Relaxed structures from a DFT study of SiMe3(NMe2) adsorbed on bare cubic TaN(100), distorted

They can include metastable forms and reference structures, such as a clean host or a free molecule. Learned potentials proposed many of the starting structures, and made any amorphous part.

A slab (C5H15N49SiTa48), relaxed in r2SCAN+rVV10 with the first 32 atoms held:
118
Lattice="12.4087 0 0 0 12.4087 0 0 0 26" pbc="T T F"
N 0 0 5
N 3.102 0 5
N 6.204 0 5
N 9.306 0 5
Ta 1.551 1.551 5
Ta 4.653 1.551 5
Ta 7.755 1.551 5
Ta 10.858 1.551 5
N 0 3.102 5
N 3.102 3.102 5
N 6.204 3.102 5
N 9.306 3.102 5
Ta 1.551 4.653 5
Ta 4.653 4.653 5
Ta 7.755 4.653 5
Ta 10.858 4.653 5
N 0 6.204 5
N 3.102 6.204 5
N 6.204 6.204 5
N 9.306 6.204 5
Ta 1.551 7.755 5
Ta 4.653 7.755 5
Ta 7.755 7.755 5
Ta 10.858 7.755 5
N 0 9.306 5
N 3.102 9.306 5
N 6.204 9.306 5
N 9.306 9.306 5
Ta 1.551 10.858 5
Ta 4.653 10.858 5
Ta 7.755 10.858 5
Ta 10.858 10.858 5
N 4.582 1.372 7.095
N 10.839 1.37 7.144
N 1.604 1.741 7.102
N 7.769 1.71 7.138
Ta 9.463 3.1 7.113
N 1.586 4.476 7.091
N 7.761 4.458 7.106
N 10.854 4.822 7.144
N 4.676 4.854 7.083
Ta 9.166 6.189 7.129
N 4.661 7.538 7.086
N 10.843 7.579 7.148
N 1.607 7.917 7.112
N 7.778 7.929 7.12
Ta 9.465 9.31 7.113
N 1.603 10.66 7.106
N 4.587 11.029 7.111
N 10.854 11.028 7.139
Ta 9.152 12.392 7.113
Ta 3.313 3.139 7.172
Ta 6.049 3.099 7.236
Ta 12.321 3.097 7.221
Ta 0.153 6.207 7.193
Ta 2.925 6.187 7.172
Ta 3.307 9.274 7.157
Ta 6.066 9.304 7.213
Ta 12.332 9.299 7.225
N 7.764 10.675 7.154
Ta 0.141 12.407 7.186
Ta 2.874 12.405 7.156
Ta 6.279 12.396 7.219
Ta 6.345 6.185 7.275
Ta 7.633 1.421 9.239
Ta 4.78 1.454 9.209
Ta 1.432 1.632 9.22
Ta 10.99 1.66 9.244
Ta 10.991 4.531 9.244
Ta 1.415 4.574 9.206
Ta 7.678 4.759 9.207
Ta 7.677 7.692 9.201
Ta 1.418 7.844 9.23
Ta 4.723 7.823 9.188
Ta 10.987 7.866 9.246
Ta 10.986 10.741 9.239
Ta 1.441 10.771 9.226
Ta 4.779 10.94 9.232
N 9.324 3.095 9.348
Ta 4.708 4.61 9.301
N 3.07 6.211 9.334
Ta 7.632 10.967 9.251
N 9.303 12.402 9.347
N 3.112 3.06 9.386
N 9.32 6.214 9.363
N 3.132 9.334 9.414
N 9.317 9.309 9.359
N 3.07 12.403 9.353
N 6.272 3.074 9.54
N 12.384 6.206 9.544
N 12.38 12.402 9.543
N 6.128 6.233 9.617
N 6.257 9.323 9.599
N 0.019 3.096 9.945
N 0.017 9.31 9.941
N 6.192 12.406 9.96
H 7.412 4.228 11.577
H 4.253 7.389 11.614
H 4.066 2.389 11.666
H 2.418 4.032 11.689
N 4.487 4.457 11.753
H 2.805 5.765 11.803
H 7.932 5.934 11.76
H 5.769 2.772 12.006
H 5.895 7.969 11.978
C 3.088 4.771 12.144
C 4.74 3.066 12.205
C 7.38 5.116 12.23
C 5.078 7.343 12.342
Si 5.609 5.572 12.65
H 7.938 4.825 13.125
H 2.952 4.699 13.229
H 4.524 2.953 13.273
H 4.689 7.801 13.256
C 5.419 5.269 14.49
H 5.738 4.271 14.797
H 4.406 5.437 14.86
H 6.068 5.984 15.004

A slab (C5H15N49SiTa48), relaxed in r2SCAN+rVV10 with the first 32 atoms held:
118
Lattice="12.4087 0 0 0 12.4087 0 0 0 26" pbc="T T F"
N 0 0 5
N 3.102 0 5
N 6.204 0 5
N 9.306 0 5
Ta 1.551 1.551 5
Ta 4.653 1.551 5
Ta 7.755 1.551 5
Ta 10.858 1.551 5
N 0 3.102 5
N 3.102 3.102 5
N 6.204 3.102 5
N 9.306 3.102 5
Ta 1.551 4.653 5
Ta 4.653 4.653 5
Ta 7.755 4.653 5
Ta 10.858 4.653 5
N 0 6.204 5
N 3.102 6.204 5
N 6.204 6.204 5
N 9.306 6.204 5
Ta 1.551 7.755 5
Ta 4.653 7.755 5
Ta 7.755 7.755 5
Ta 10.858 7.755 5
N 0 9.306 5
N 3.102 9.306 5
N 6.204 9.306 5
N 9.306 9.306 5
Ta 1.551 10.858 5
Ta 4.653 10.858 5
Ta 7.755 10.858 5
Ta 10.858 10.858 5
N 4.583 1.37 7.093
N 10.837 1.373 7.145
N 1.605 1.741 7.102
N 7.772 1.708 7.136
Ta 9.462 3.105 7.113
N 1.587 4.476 7.092
N 7.756 4.458 7.102
N 10.858 4.823 7.144
N 4.676 4.853 7.085
Ta 9.167 6.185 7.132
N 4.66 7.538 7.09
N 10.842 7.579 7.147
N 1.608 7.918 7.113
N 7.782 7.927 7.12
Ta 9.467 9.311 7.112
N 1.603 10.661 7.106
N 4.588 11.029 7.111
N 10.856 11.03 7.139
Ta 9.152 12.389 7.114
Ta 0.142 0 7.187
Ta 3.313 3.139 7.171
Ta 6.048 3.097 7.237
Ta 12.322 3.098 7.222
Ta 0.154 6.208 7.192
Ta 2.925 6.188 7.171
Ta 3.308 9.276 7.154
Ta 6.069 9.303 7.212
Ta 12.332 9.299 7.225
N 7.764 10.673 7.153
Ta 2.875 12.405 7.156
Ta 6.28 12.395 7.218
Ta 6.345 6.184 7.277
Ta 7.633 1.416 9.238
Ta 4.779 1.451 9.207
Ta 1.433 1.632 9.219
Ta 10.991 1.662 9.244
Ta 10.994 4.533 9.244
Ta 1.418 4.575 9.207
Ta 7.685 4.759 9.21
Ta 7.675 7.696 9.201
Ta 1.421 7.845 9.23
Ta 4.723 7.827 9.188
Ta 10.988 7.867 9.246
Ta 10.986 10.742 9.239
Ta 1.442 10.772 9.226
Ta 4.779 10.935 9.233
N 9.325 3.096 9.347
Ta 4.716 4.606 9.303
N 3.072 6.211 9.333
Ta 7.633 10.962 9.25
N 9.303 12.4 9.347
N 3.113 3.062 9.385
N 9.325 6.219 9.361
N 3.134 9.333 9.415
N 9.318 9.31 9.36
N 3.07 12.403 9.354
N 6.275 3.068 9.534
N 12.386 6.208 9.545
N 12.38 12.403 9.543
N 6.126 6.237 9.616
N 6.254 9.32 9.608
N 0.021 3.098 9.944
N 0.018 9.311 9.94
N 6.193 12.404 9.958
H 7.444 4.069 11.537
H 4.008 2.385 11.633
H 7.974 5.791 11.606
H 2.437 4.102 11.72
H 4.425 7.393 11.731
N 4.523 4.431 11.754
H 2.904 5.814 11.816
H 5.726 2.685 11.991
C 7.454 4.99 12.143
H 6.074 7.885 12.134
C 4.709 3.022 12.186
C 3.146 4.812 12.162
C 5.236 7.266 12.462
Si 5.714 5.466 12.658
H 8.078 4.747 13.008
H 3.022 4.752 13.25
H 4.483 2.904 13.251
H 4.864 7.675 13.405
C 5.593 5.061 14.484
H 5.937 4.053 14.721
H 4.591 5.191 14.898
H 6.249 5.757 15.016

A slab (C5H15N49SiTa48), relaxed in r2SCAN+rVV10 with the first 32 atoms held:
118
Lattice="12.4087 0 0 0 12.4087 0 0 0 26" pbc="T T F"
N 0 0 5
N 3.102 0 5
N 6.204 0 5
N 9.306 0 5
Ta 1.551 1.551 5
Ta 4.653 1.551 5
Ta 7.755 1.551 5
Ta 10.858 1.551 5
N 0 3.102 5
N 3.102 3.102 5
N 6.204 3.102 5
N 9.306 3.102 5
Ta 1.551 4.653 5
Ta 4.653 4.653 5
Ta 7.755 4.653 5
Ta 10.858 4.653 5
N 0 6.204 5
N 3.102 6.204 5
N 6.204 6.204 5
N 9.306 6.204 5
Ta 1.551 7.755 5
Ta 4.653 7.755 5
Ta 7.755 7.755 5
Ta 10.858 7.755 5
N 0 9.306 5
N 3.102 9.306 5
N 6.204 9.306 5
N 9.306 9.306 5
Ta 1.551 10.858 5
Ta 4.653 10.858 5
Ta 7.755 10.858 5
Ta 10.858 10.858 5
Ta 2.896 0.014 7.144
N 4.596 1.374 7.112
N 10.825 1.366 7.112
N 1.545 1.75 7.103
N 7.77 1.715 7.137
Ta 9.448 3.117 7.131
N 1.524 4.432 7.076
N 7.743 4.473 7.125
N 4.614 4.817 7.104
N 10.862 4.827 7.119
Ta 9.161 6.18 7.12
N 4.591 7.553 7.109
N 10.84 7.588 7.135
N 1.621 7.924 7.101
N 7.785 7.919 7.147
Ta 9.459 9.322 7.117
N 1.614 10.673 7.106
N 7.751 10.672 7.143
N 4.606 11.039 7.103
Ta 9.142 12.389 7.113
Ta 3.282 3.102 7.164
Ta 6.047 3.089 7.189
Ta 0.14 6.194 7.236
Ta 2.896 6.159 7.173
Ta 6.282 6.207 7.219
Ta 3.328 9.297 7.155
Ta 6.066 9.291 7.187
Ta 12.334 9.315 7.215
N 10.85 11.035 7.151
Ta 0.133 12.403 7.211
Ta 6.283 12.406 7.226
Ta 12.244 3.106 7.286
Ta 7.619 1.427 9.239
Ta 1.481 1.488 9.202
Ta 4.775 1.467 9.226
Ta 10.948 1.62 9.2
Ta 1.51 4.71 9.199
Ta 4.78 4.732 9.223
Ta 7.615 4.769 9.217
Ta 7.614 7.644 9.244
Ta 4.763 7.665 9.227
Ta 1.427 7.864 9.215
Ta 10.981 7.895 9.227
Ta 1.432 10.796 9.227
Ta 10.98 10.759 9.249
Ta 4.761 10.941 9.224
Ta 7.622 10.963 9.243
N 3.141 3.093 9.343
N 9.274 3.088 9.333
Ta 10.941 4.532 9.324
N 9.287 6.212 9.347
N 9.31 9.313 9.348
N 3.081 6.24 9.419
N 3.132 9.31 9.353
N 3.07 12.385 9.413
N 9.29 12.398 9.356
N 6.223 3.096 9.54
N 12.354 6.231 9.538
N 6.226 9.303 9.548
N 0.124 3.071 9.603
N 12.369 12.401 9.619
N 6.186 6.204 9.945
N 0.026 9.324 9.938
N 6.185 12.4 9.937
H 1.666 5.706 11.454
H 10.207 2.261 11.569
H 1.339 3.939 11.639
H 8.658 4.005 11.721
N 10.748 4.3 11.768
H 10.722 7.265 11.799
H 9.15 5.706 11.861
H 11.929 2.537 11.972
C 1.278 4.925 12.12
C 10.91 2.877 12.152
C 9.375 4.692 12.184
H 12.276 7.752 12.459
C 11.428 7.084 12.619
Si 11.947 5.294 12.708
H 1.977 4.886 12.961
H 10.656 2.718 13.206
H 9.249 4.614 13.27
H 10.922 7.387 13.539
C 11.882 4.76 14.502
H 12.295 3.763 14.664
H 10.878 4.79 14.93
H 0.086 5.46 15.079

A slab (C5H15N49SiTa48), relaxed in r2SCAN+rVV10 with the first 32 atoms held:
118
Lattice="12.4087 0 0 0 12.4087 0 0 0 26" pbc="T T F"
N 0 0 5
N 3.102 0 5
N 6.204 0 5
N 9.306 0 5
Ta 1.551 1.551 5
Ta 4.653 1.551 5
Ta 7.755 1.551 5
Ta 10.858 1.551 5
N 0 3.102 5
N 3.102 3.102 5
N 6.204 3.102 5
N 9.306 3.102 5
Ta 1.551 4.653 5
Ta 4.653 4.653 5
Ta 7.755 4.653 5
Ta 10.858 4.653 5
N 0 6.204 5
N 3.102 6.204 5
N 6.204 6.204 5
N 9.306 6.204 5
Ta 1.551 7.755 5
Ta 4.653 7.755 5
Ta 7.755 7.755 5
Ta 10.858 7.755 5
N 0 9.306 5
N 3.102 9.306 5
N 6.204 9.306 5
N 9.306 9.306 5
Ta 1.551 10.858 5
Ta 4.653 10.858 5
Ta 7.755 10.858 5
Ta 10.858 10.858 5
Ta 2.893 0.021 7.148
N 4.602 1.373 7.108
N 10.842 1.372 7.107
N 7.759 1.718 7.132
N 1.536 1.753 7.102
Ta 9.447 3.109 7.138
N 1.534 4.437 7.092
N 7.747 4.476 7.128
N 4.605 4.82 7.108
N 10.849 4.826 7.138
Ta 9.157 6.188 7.116
N 4.591 7.557 7.108
N 10.842 7.585 7.131
N 1.614 7.929 7.099
N 7.776 7.924 7.146
Ta 9.456 9.315 7.116
N 1.616 10.675 7.103
N 7.758 10.678 7.148
N 4.6 11.043 7.105
N 10.847 11.034 7.148
Ta 9.148 12.4 7.112
Ta 3.283 3.097 7.156
Ta 6.044 3.096 7.186
Ta 0.135 6.194 7.22
Ta 2.892 6.171 7.158
Ta 6.279 6.208 7.219
Ta 3.325 9.301 7.157
Ta 6.064 9.298 7.189
Ta 12.331 9.312 7.217
Ta 0.14 12.405 7.213
Ta 6.283 12.403 7.225
Ta 12.241 3.111 7.299
Ta 7.605 1.425 9.231
Ta 1.49 1.506 9.199
Ta 4.766 1.466 9.222
Ta 10.943 1.639 9.222
Ta 1.508 4.695 9.187
Ta 4.772 4.739 9.223
Ta 7.611 4.781 9.222
Ta 7.612 7.647 9.243
Ta 4.76 7.666 9.228
Ta 1.432 7.853 9.217
Ta 10.983 7.894 9.228
Ta 10.987 10.742 9.247
Ta 1.432 10.777 9.226
Ta 4.76 10.942 9.225
Ta 7.618 10.965 9.246
N 3.142 3.1 9.348
N 9.271 3.105 9.348
Ta 10.949 4.548 9.338
N 9.283 6.211 9.335
N 9.309 9.31 9.349
N 9.285 12.402 9.342
N 3.067 6.229 9.422
N 3.134 9.307 9.359
N 3.065 12.384 9.414
N 6.216 3.1 9.528
N 12.372 6.23 9.53
N 6.224 9.305 9.549
N 0.134 3.087 9.632
N 12.376 12.392 9.575
N 6.183 6.209 9.949
N 0.021 9.308 9.947
N 6.181 12.404 9.939
H 9.903 1.277 11.367
H 11.643 1.764 11.58
H 7.866 3.567 11.66
H 0.547 5.426 11.735
N 10.984 4.667 11.83
H 11.024 6.781 11.833
H 9.396 6.084 11.868
C 10.652 1.698 12.054
H 0.45 3.69 12.108
C 10.41 5.973 12.245
C 12.399 4.662 12.288
Si 10.115 3.351 12.736
C 8.276 3.598 12.673
H 10.766 0.944 12.838
H 7.961 4.53 13.147
H 7.802 2.776 13.22
H 10.417 6.081 13.337
H 0.06 4.908 13.352
C 10.632 3.411 14.534
H 11.666 3.097 14.688
H 10.503 4.393 14.994
H 9.995 2.714 15.086

A slab (C5H15N49SiTa48), relaxed in r2SCAN+rVV10 with the first 32 atoms held:
118
Lattice="12.4087 0 0 0 12.4087 0 0 0 26" pbc="T T F"
N 0 0 5
N 3.102 0 5
N 6.204 0 5
N 9.306 0 5
Ta 1.551 1.551 5
Ta 4.653 1.551 5
Ta 7.755 1.551 5
Ta 10.858 1.551 5
N 0 3.102 5
N 3.102 3.102 5
N 6.204 3.102 5
N 9.306 3.102 5
Ta 1.551 4.653 5
Ta 4.653 4.653 5
Ta 7.755 4.653 5
Ta 10.858 4.653 5
N 0 6.204 5
N 3.102 6.204 5
N 6.204 6.204 5
N 9.306 6.204 5
Ta 1.551 7.755 5
Ta 4.653 7.755 5
Ta 7.755 7.755 5
Ta 10.858 7.755 5
N 0 9.306 5
N 3.102 9.306 5
N 6.204 9.306 5
N 9.306 9.306 5
Ta 1.551 10.858 5
Ta 4.653 10.858 5
Ta 7.755 10.858 5
Ta 10.858 10.858 5
Ta 9.159 0.022 7.116
N 4.613 1.385 7.103
N 10.856 1.379 7.13
N 7.746 1.73 7.131
N 1.53 1.772 7.074
Ta 9.448 3.087 7.132
N 1.546 4.45 7.098
N 7.769 4.487 7.142
N 4.599 4.83 7.112
N 10.828 4.833 7.118
Ta 2.895 6.186 7.143
Ta 9.146 6.219 7.114
N 4.604 7.57 7.104
N 1.615 7.936 7.106
N 7.752 7.937 7.142
Ta 9.457 9.291 7.115
N 1.617 10.691 7.102
N 7.78 10.691 7.144
N 10.842 11.024 7.13
N 4.592 11.059 7.109
Ta 0.141 0.014 7.232
Ta 2.894 0.044 7.171
Ta 3.285 3.103 7.163
Ta 6.048 3.114 7.19
Ta 0.136 6.205 7.208
Ta 6.285 6.205 7.228
N 10.851 7.577 7.151
Ta 3.325 9.314 7.156
Ta 6.063 9.317 7.188
Ta 12.335 9.296 7.216
Ta 6.283 12.407 7.221
Ta 12.25 3.095 7.293
Ta 7.613 1.435 9.226
Ta 1.502 1.51 9.201
Ta 4.779 1.47 9.222
Ta 10.948 4.571 9.206
Ta 1.481 4.707 9.193
Ta 4.775 4.737 9.227
Ta 7.621 4.776 9.243
Ta 7.625 7.649 9.242
Ta 4.76 7.676 9.223
Ta 1.428 7.827 9.228
Ta 10.983 7.855 9.25
Ta 1.427 10.738 9.221
Ta 10.983 10.704 9.225
Ta 4.761 10.948 9.227
Ta 7.612 10.969 9.242
Ta 10.947 1.645 9.328
N 3.14 3.114 9.345
N 9.282 3.111 9.336
N 9.309 9.3 9.349
N 9.283 12.404 9.338
N 3.066 6.226 9.407
N 9.293 6.213 9.355
N 3.134 9.302 9.361
N 3.078 12.377 9.41
N 6.224 3.108 9.542
N 6.227 9.31 9.547
N 12.363 12.366 9.52
N 0.109 3.134 9.638
N 12.368 6.212 9.596
N 6.183 0 9.944
N 6.183 6.214 9.93
N 0.015 9.294 9.962
H 1.216 0.781 11.448
H 1.952 2.44 11.511
H 10.011 11.97 11.634
H 8.675 1.504 11.805
N 10.79 1.52 11.792
H 9.383 3.12 11.9
H 11.174 4.518 11.857
H 11.741 12.033 12.027
C 1.377 1.685 12.06
C 10.774 0.091 12.21
C 9.494 2.092 12.237
H 0.436 4.71 12.343
C 11.915 4.197 12.599
Si 12.143 2.344 12.683
H 2.018 1.346 12.878
H 10.524 0.002 13.272
H 9.391 2.039 13.328
H 11.571 4.582 13.564
C 12.051 1.862 14.491
H 12.29 0.812 14.665
H 11.085 2.076 14.952
H 0.389 2.456 15.027

A slab (C5H15N49SiTa48), relaxed in r2SCAN+rVV10 with the first 32 atoms held:
118
Lattice="12.4087 0 0 0 12.4087 0 0 0 26" pbc="T T F"
N 0 0 5
N 3.102 0 5
N 6.204 0 5
N 9.306 0 5
Ta 1.551 1.551 5
Ta 4.653 1.551 5
Ta 7.755 1.551 5
Ta 10.858 1.551 5
N 0 3.102 5
N 3.102 3.102 5
N 6.204 3.102 5
N 9.306 3.102 5
Ta 1.551 4.653 5
Ta 4.653 4.653 5
Ta 7.755 4.653 5
Ta 10.858 4.653 5
N 0 6.204 5
N 3.102 6.204 5
N 6.204 6.204 5
N 9.306 6.204 5
Ta 1.551 7.755 5
Ta 4.653 7.755 5
Ta 7.755 7.755 5
Ta 10.858 7.755 5
N 0 9.306 5
N 3.102 9.306 5
N 6.204 9.306 5
N 9.306 9.306 5
Ta 1.551 10.858 5
Ta 4.653 10.858 5
Ta 7.755 10.858 5
Ta 10.858 10.858 5
N 4.616 1.354 7.094
N 10.849 1.381 7.14
N 1.597 1.733 7.096
N 7.776 1.708 7.14
Ta 3.331 3.094 7.145
Ta 9.45 3.103 7.112
N 1.594 4.457 7.093
N 4.615 4.822 7.11
N 10.857 4.823 7.143
Ta 9.165 6.188 7.12
N 4.592 7.587 7.124
N 10.843 7.582 7.143
N 1.606 7.943 7.112
N 7.773 7.92 7.131
Ta 9.461 9.323 7.102
N 1.583 10.673 7.094
N 7.767 10.68 7.142
N 10.871 11.03 7.145
N 4.618 11.05 7.104
Ta 9.175 12.394 7.116
Ta 0.156 0.004 7.208
Ta 6.051 3.104 7.212
Ta 12.323 3.101 7.232
N 7.75 4.482 7.167
Ta 0.152 6.205 7.2
Ta 2.896 6.196 7.164
Ta 6.256 6.182 7.245
Ta 3.312 9.332 7.156
Ta 6.056 9.306 7.192
Ta 12.325 9.303 7.233
Ta 2.894 12.402 7.16
Ta 6.298 12.4 7.234
Ta 7.635 1.429 9.238
Ta 4.77 1.469 9.213
Ta 1.417 1.61 9.216
Ta 10.975 1.66 9.236
Ta 10.984 4.537 9.244
Ta 1.433 4.588 9.223
Ta 4.803 7.629 9.238
Ta 7.67 7.671 9.224
Ta 1.442 7.836 9.223
Ta 11.001 7.864 9.237
Ta 10.984 10.744 9.239
Ta 1.442 10.8 9.215
Ta 4.774 10.93 9.227
Ta 7.63 10.97 9.24
N 3.11 3.086 9.274
N 9.313 3.112 9.34
Ta 7.613 4.775 9.26
N 3.06 6.215 9.34
N 9.314 6.196 9.342
N 3.148 9.284 9.344
N 9.318 9.3 9.329
N 3.066 0 9.376
Ta 4.741 4.711 9.443
N 9.305 12.402 9.355
N 6.266 3.08 9.526
N 6.233 9.312 9.54
N 12.375 6.21 9.555
N 12.369 12.404 9.565
N 0.021 3.09 9.899
N 0.037 9.314 9.898
N 6.188 12.405 9.922
N 6.3 6.304 10.286
N 4.33 4.403 11.496
H 2.184 4.408 11.555
H 8.91 7.748 11.558
H 3.782 2.35 11.73
H 5.529 2.699 11.809
H 2.974 5.989 11.807
H 8.488 4.722 11.996
C 3.088 4.924 12.002
Si 6.708 6.473 12.004
H 7.588 8.859 11.988
C 4.545 3.091 12.067
C 7.994 7.857 12.152
H 6.949 4.041 12.558
C 7.585 4.925 12.588
H 4.64 7.711 12.61
H 2.978 4.748 13.081
C 5.326 7.032 13.128
H 4.471 3.112 13.164
H 8.336 7.822 13.194
H 4.742 6.201 13.517
H 7.929 5.06 13.618
H 5.749 7.59 13.968

A slab (C5H15N49SiTa48), relaxed in rev-vdW-DF2 with the first 32 atoms held:
118
Lattice="12.4534 0 0 0 12.4534 0 0 0 26.0936" pbc="T T F"
N 0 0 5.018
N 3.113 0 5.018
N 6.226 0 5.018
N 9.339 0 5.018
Ta 1.557 1.557 5.018
Ta 4.67 1.557 5.018
Ta 7.783 1.557 5.018
Ta 10.897 1.557 5.018
N 0 3.113 5.018
N 3.113 3.113 5.018
N 6.226 3.113 5.018
N 9.339 3.113 5.018
Ta 1.557 4.67 5.018
Ta 4.67 4.67 5.018
Ta 7.783 4.67 5.018
Ta 10.897 4.67 5.018
N 0 6.226 5.018
N 3.113 6.226 5.018
N 6.226 6.226 5.018
N 9.339 6.226 5.018
Ta 1.557 7.783 5.018
Ta 4.67 7.783 5.018
Ta 7.783 7.783 5.018
Ta 10.897 7.783 5.018
N 0 9.339 5.018
N 3.113 9.339 5.018
N 6.226 9.339 5.018
N 9.339 9.339 5.018
Ta 1.557 10.897 5.018
Ta 4.67 10.897 5.018
Ta 7.783 10.897 5.018
Ta 10.897 10.897 5.018
N 4.634 1.374 7.136
N 1.584 1.735 7.145
N 1.573 4.49 7.135
N 7.777 4.482 7.127
N 4.671 4.849 7.135
N 4.658 7.593 7.141
N 1.576 10.714 7.149
Ta 0.127 0.001 7.233
N 10.879 1.385 7.168
N 7.792 1.716 7.158
Ta 3.294 3.129 7.191
Ta 9.485 3.112 7.164
N 10.888 4.835 7.165
Ta 0.126 6.229 7.234
Ta 2.945 6.213 7.184
Ta 9.191 6.212 7.176
N 10.878 7.606 7.166
N 1.588 7.949 7.154
N 7.799 7.948 7.15
Ta 3.285 9.336 7.175
Ta 6.104 9.338 7.246
Ta 9.49 9.339 7.165
N 7.792 10.722 7.167
N 4.64 11.072 7.157
N 10.894 11.062 7.16
Ta 2.924 12.449 7.176
Ta 9.192 12.442 7.159
Ta 6.079 3.114 7.272
Ta 12.348 3.109 7.253
Ta 6.342 6.209 7.281
Ta 12.356 9.331 7.256
Ta 6.329 12.443 7.253
Ta 4.754 1.526 9.242
Ta 1.454 4.651 9.243
Ta 7.734 4.75 9.248
Ta 4.737 7.857 9.245
Ta 7.696 1.462 9.268
Ta 1.466 1.574 9.26
Ta 10.997 1.633 9.28
Ta 11.004 4.587 9.277
Ta 1.46 7.813 9.27
Ta 7.714 7.769 9.251
Ta 10.988 7.861 9.279
Ta 10.987 10.818 9.272
Ta 1.474 10.869 9.267
Ta 4.756 10.899 9.275
Ta 7.695 10.954 9.278
N 3.119 3.092 9.429
N 9.347 3.107 9.414
Ta 4.743 4.624 9.364
N 3.086 6.233 9.396
N 9.355 6.244 9.417
N 9.339 9.346 9.439
N 3.083 12.447 9.422
N 9.344 12.447 9.415
N 3.131 9.354 9.46
N 6.293 3.082 9.587
N 12.426 6.231 9.62
N 6.179 6.262 9.629
N 12.426 12.447 9.617
N 6.263 9.353 9.679
N 0.035 3.108 9.802
N 0.028 9.343 9.796
N 6.195 12.444 9.778
H 7.521 3.967 11.617
H 8.028 5.716 11.574
H 3.962 2.422 11.684
H 2.461 4.247 11.801
N 4.575 4.452 11.837
H 3.033 5.934 11.933
H 4.667 7.467 11.886
H 5.704 2.644 12.052
C 4.694 3.026 12.25
C 7.55 4.924 12.177
C 3.22 4.906 12.26
H 6.312 7.848 12.418
C 5.424 7.246 12.66
Si 5.832 5.416 12.767
H 8.232 4.741 13.024
H 4.46 2.899 13.321
H 3.094 4.831 13.355
H 5.014 7.609 13.617
C 5.735 4.925 14.582
H 6.074 3.896 14.768
H 4.732 5.044 15.017
H 6.409 5.596 15.14

A slab (C5H15N49SiTa48), relaxed in vdW-DF2 with the first 32 atoms held:
118
Lattice="12.7711 0 0 0 12.7711 0 0 0 26.7592" pbc="T T F"
N 0 0 5.146
N 3.193 0 5.146
N 6.385 0 5.146
N 9.578 0 5.146
Ta 1.596 1.596 5.146
Ta 4.789 1.596 5.146
Ta 7.981 1.596 5.146
Ta 11.175 1.596 5.146
N 0 3.193 5.146
N 3.193 3.193 5.146
N 6.385 3.193 5.146
N 9.578 3.193 5.146
Ta 1.596 4.789 5.146
Ta 4.789 4.789 5.146
Ta 7.981 4.789 5.146
Ta 11.175 4.789 5.146
N 0 6.385 5.146
N 3.193 6.385 5.146
N 6.385 6.385 5.146
N 9.578 6.385 5.146
Ta 1.596 7.981 5.146
Ta 4.789 7.981 5.146
Ta 7.981 7.981 5.146
Ta 11.175 7.981 5.146
N 0 9.578 5.146
N 3.193 9.578 5.146
N 6.385 9.578 5.146
N 9.578 9.578 5.146
Ta 1.596 11.175 5.146
Ta 4.789 11.175 5.146
Ta 7.981 11.175 5.146
Ta 11.175 11.175 5.146
N 4.727 1.406 7.313
N 1.663 1.808 7.317
Ta 9.7 3.25 7.32
N 1.642 4.616 7.309
N 4.75 4.966 7.343
Ta 9.45 6.322 7.321
N 4.722 7.762 7.313
N 8.032 8.135 7.335
N 1.659 8.171 7.33
Ta 9.646 9.728 7.335
N 1.65 10.998 7.326
N 4.737 11.344 7.326
Ta 9.517 12.621 7.338
Ta 0.189 0.026 7.406
Ta 2.954 0.009 7.377
N 11.133 1.444 7.361
N 8.041 1.673 7.353
Ta 3.442 3.197 7.39
Ta 6.212 3.175 7.427
N 7.953 4.591 7.384
N 11.195 4.98 7.39
Ta 0.16 6.414 7.405
Ta 2.954 6.391 7.388
N 11.109 7.897 7.356
Ta 6.201 9.547 7.406
Ta 3.429 9.565 7.38
N 7.873 11.017 7.378
N 11.292 11.325 7.377
Ta 12.698 3.206 7.48
Ta 6.437 6.352 7.481
Ta 12.726 9.586 7.513
Ta 6.439 12.748 7.507
Ta 4.946 1.448 9.52
Ta 7.848 1.427 9.54
Ta 1.444 1.722 9.532
Ta 11.324 1.747 9.543
Ta 1.431 4.695 9.509
Ta 7.832 4.931 9.547
Ta 7.838 7.832 9.526
Ta 4.934 7.857 9.511
Ta 11.31 8.146 9.546
Ta 1.457 11.086 9.548
N 3.18 0 9.594
N 3.195 3.202 9.583
N 9.624 3.189 9.596
Ta 11.316 4.645 9.566
N 3.175 6.38 9.591
N 9.527 6.385 9.597
Ta 1.436 8.119 9.551
N 3.205 9.575 9.596
N 9.602 9.586 9.605
Ta 11.314 11.049 9.568
Ta 4.935 11.268 9.551
Ta 7.842 11.3 9.573
N 9.561 12.76 9.607
Ta 4.929 4.884 9.662
N 12.746 0.015 9.801
N 6.448 3.157 9.79
N 12.719 6.41 9.786
N 6.418 9.565 9.796
N 0.016 3.2 10.292
N 6.421 6.43 10.307
N 0.016 9.595 10.29
N 6.374 12.754 10.3
H 2.516 4.251 12.03
H 4.222 2.577 12.071
N 4.589 4.664 12.331
H 4.419 7.702 12.331
H 2.877 5.959 12.357
H 5.894 2.971 12.511
H 7.639 4.551 12.463
C 3.134 4.934 12.619
C 4.851 3.223 12.69
H 6.06 8.153 12.792
H 8.053 6.191 12.953
C 5.186 7.579 13.104
C 7.461 5.315 13.227
Si 5.626 5.758 13.412
H 4.601 3.017 13.737
H 2.89 4.757 13.673
H 4.788 8.035 14.016
H 7.852 4.922 14.171
C 5.177 5.399 15.224
H 5.381 4.367 15.521
H 4.136 5.626 15.466
H 5.801 6.042 15.854
